Crystal record: Cs2Zn3Cd5P2As4 (Fmm2)

This crystal was modelled from CsZn4PAs2 (P4/mmm; itself a constructed crystal) by replacing 62.5% of the Zn by Cd in an ordered pattern.

Structure relaxed by r2SCAN in the program VASP. Also run on that structure: the hybrid HSE06 (VASP). Relaxed separately: PBEsol (VASP).

Computing times, on virtual CPUs of a shared Intel Xeon server
Method | k-points | One run
r2SCAN (VASP) | 5×5×5 | not given
r2SCAN (GPAW) | 5×5×5 | 36 min on 8 CPUs
PBEsol (VASP) | 5×5×5 | not given
HSE06 (VASP) | 3×3×3 | not given
One run is the wall time to compute the 16-atom cell from scratch, at fixed geometry with those k-points, plus any analysis of its bands, orbitals and charges, which differs between methods.

A machine-learned potential finds that this structure, once disturbed, distorts and gains at least 9 meV per atom. The formation energy's elemental references include orthorhombic P.

The crystal is orthorhombic (Fmm2). Its primitive cell in fractional coordinates:
a, b, c = 6.184, 6.184, 11.64 Å; α, β, γ = 105.65°, 105.65°, 89.13°
P 0.2416 0.2556 0.4973
P 0.7556 0.7416 0.4973
Cd 0.4285 0.9285 0.357
Cd 0.9234 0.4234 0.3468
Cd 0.5838 0.0838 0.6676
Cd 0.0731 0.0731 0.6461
Cd 0.5731 0.5731 0.6461
Zn 0.078 0.578 0.6559
Zn 0.9185 0.9185 0.3371
Zn 0.4185 0.4185 0.3371
As 0.1101 0.6101 0.2135
As 0.6033 0.1033 0.2135
As 0.379 0.879 0.791
As 0.9121 0.4121 0.791
Cs 0.9972 0.0042 0.0014
Cs 0.5042 0.4972 0.0014

Method | Band gap (eV) | Formation energy (eV/atom) | Volume per atom (Å³)
r2SCAN | 0.47 | −0.334 | 25.75
HSE06 | 0.86 | n/a | n/a
PBEsol | 0.10 | −0.214 | 24.66

In r2SCAN the gap is direct in this ordered cell; the valence edge is mainly As p and P p; the conduction edge is mainly Cd s and Zn s.

At 0 K, the machine-learned potential SevenNet-l3i5 finds it unstable, with imaginary vibration at the zone centre (down to 42i cm⁻¹).